Relaxed point defects in TaMoC (C2/m)

Each is one defect in a periodic cell, named by the atoms that it adds and removes. Nearby atoms may have rearranged, and its site needn't be the most stable one. Unless it was free, the lattice is the bulk crystal's, which may come from another functional.

Cu in place of one Ta atom (C18CuMo18Ta17), relaxed in r2SCAN:
54
Lattice="0 -9.2519 0 8.3019 0 4.7056 -7.9968 4.6259 4.7146" pbc="T T T"
C 2.054 -7.705 1.173
C 2.039 -4.626 1.19
C 2.054 -1.547 1.173
Ta 0.558 -6.202 1.376
Ta 0.558 -3.05 1.376
Cu 0.379 0 1.355
Ta 2.315 -7.744 3.28
Ta -3.113 -6.158 3.342
Ta 2.331 -4.626 3.304
Ta -3.113 -3.094 3.342
Ta 2.315 -1.508 3.28
Ta -3.109 0 3.325
C 0.82 -6.177 3.498
C -4.624 -4.626 3.528
C 0.82 -3.075 3.498
C -4.621 -1.551 3.519
C 0.8 0 3.539
C -4.621 1.551 3.519
Mo 4.808 -6.173 3.786
Mo -0.626 -4.626 3.787
Mo -6.065 -3.08 3.813
Mo 4.808 -3.079 3.786
Mo -0.611 -1.514 3.772
Mo -6.053 0 3.796
Mo 4.812 0 3.776
Mo -0.611 1.514 3.772
Mo -6.065 3.08 3.813
Mo 0.94 -6.171 5.617
Mo 6.356 -4.626 5.638
Mo 0.94 -3.081 5.617
Mo -4.454 -1.527 5.639
Mo -4.454 1.527 5.639
Mo 6.359 -7.69 5.651
Mo -4.514 -4.626 5.668
Mo 6.359 -1.562 5.651
Mo 0.948 0 5.681
C 4.927 -6.173 5.909
C -0.496 -4.626 5.916
C 4.927 -3.079 5.909
C -0.509 -1.545 5.894
C 4.922 0 5.901
C -0.509 1.545 5.894
Ta 3.408 -4.626 6.094
Ta -2.019 -3.09 6.102
Ta 3.411 -1.545 6.094
Ta -2.03 0 6.105
Ta 3.411 1.545 6.094
Ta -2.019 3.09 6.102
Ta -0.22 -4.626 8.047
Ta -0.228 -1.54 8.034
Ta -0.228 1.54 8.034
C -1.742 -3.089 8.234
C -1.746 0 8.234
C -1.742 3.089 8.234

Cu in place of one Mo atom (C18CuMo17Ta18), relaxed in r2SCAN:
54
Lattice="0 -9.2519 0 8.3019 0 4.7056 -7.9968 4.6259 4.7146" pbc="T T T"
C 2.049 -7.681 1.184
C 2.036 -4.626 1.189
C 2.049 -1.57 1.184
Ta 0.515 -6.146 1.392
Ta 0.515 -3.106 1.392
Ta 0.595 0 1.35
Ta 2.353 -7.717 3.289
Ta -3.128 -6.147 3.344
Ta 2.329 -4.626 3.318
Ta -3.128 -3.105 3.344
Ta 2.353 -1.535 3.289
Ta -3.092 0 3.333
C 0.817 -6.171 3.514
C -4.643 -4.626 3.505
C 0.817 -3.081 3.514
C -4.617 -1.545 3.528
C 0.835 0 3.495
C -4.617 1.545 3.528
Mo 4.799 -6.17 3.77
Mo -0.652 -4.626 3.788
Mo -6.077 -3.101 3.787
Mo 4.799 -3.082 3.77
Mo -0.623 -1.525 3.758
Mo -6.07 0 3.789
Mo 4.809 0 3.798
Mo -0.623 1.525 3.758
Mo -6.077 3.101 3.787
Mo 6.359 -7.702 5.645
Mo 0.929 -6.168 5.629
Mo 6.355 -4.626 5.627
Mo 0.929 -3.084 5.629
Mo -4.504 -1.533 5.636
Mo 6.359 -1.55 5.645
Mo 0.925 0 5.62
Mo -4.504 1.533 5.636
Cu -4.368 -4.626 5.788
C 4.917 -6.174 5.906
C -0.504 -4.626 5.911
C 4.917 -3.078 5.906
C -0.524 -1.548 5.89
C 4.914 0 5.912
C -0.524 1.548 5.89
Ta 3.399 -4.626 6.052
Ta -2.023 -3.082 6.104
Ta 3.399 -1.547 6.114
Ta -2.026 0 6.097
Ta 3.399 1.547 6.114
Ta -2.023 3.082 6.104
Ta -0.227 -4.626 8.04
Ta -0.223 -1.543 8.029
Ta -0.223 1.543 8.029
C -1.735 -3.082 8.238
C -1.746 0 8.22
C -1.735 3.082 8.238

Cu in place of one C atom (C17CuMo18Ta18), relaxed in r2SCAN:
54
Lattice="0 -9.2519 0 8.3019 0 4.7056 -7.9968 4.6259 4.7146" pbc="T T T"
C 2.06 -7.699 1.172
C 2.057 -4.623 1.19
C 2.06 -1.548 1.172
Ta 0.529 0.003 1.206
Ta 0.551 -6.176 1.4
Ta 0.551 -3.071 1.4
Ta 2.461 -7.604 3.292
Ta -3.106 -6.158 3.336
Ta 2.331 -4.623 3.32
Ta -3.106 -3.089 3.336
Ta 2.461 -1.643 3.292
Ta -3.095 0.002 3.319
C 0.826 -6.169 3.52
C -4.625 -4.624 3.516
C 0.826 -3.078 3.52
C -4.616 -1.535 3.516
C -4.616 1.54 3.516
Cu 0.791 0.003 3.555
Mo 4.817 -6.154 3.787
Mo -0.63 -4.623 3.784
Mo -6.062 -3.072 3.76
Mo 4.817 -3.092 3.787
Mo -0.783 -1.69 3.797
Mo -6.061 0.003 3.782
Mo 4.827 0.003 3.778
Mo -0.783 1.695 3.797
Mo -6.062 3.077 3.76
Mo 6.376 -7.704 5.635
Mo 0.944 -6.174 5.637
Mo -4.502 -4.623 5.64
Mo 6.381 -4.623 5.649
Mo 0.944 -3.073 5.637
Mo -4.477 -1.529 5.625
Mo 6.376 -1.543 5.635
Mo -4.477 1.534 5.625
C 4.929 -6.156 5.905
C -0.511 -4.623 5.896
C 4.929 -3.091 5.905
C -0.506 -1.54 5.909
Mo 0.976 0.002 5.866
C 4.933 0.003 5.9
C -0.506 1.545 5.909
Ta 3.403 -4.623 6.092
Ta -2.043 -3.091 6.119
Ta 3.425 -1.543 6.096
Ta -2.01 0.003 6.099
Ta 3.425 1.548 6.096
Ta -2.043 3.096 6.119
Ta -0.223 -4.623 8.011
Ta -0.235 -1.556 8.056
Ta -0.234 1.561 8.056
C -1.737 -3.083 8.235
C -1.731 0.003 8.239
C -1.737 3.088 8.235
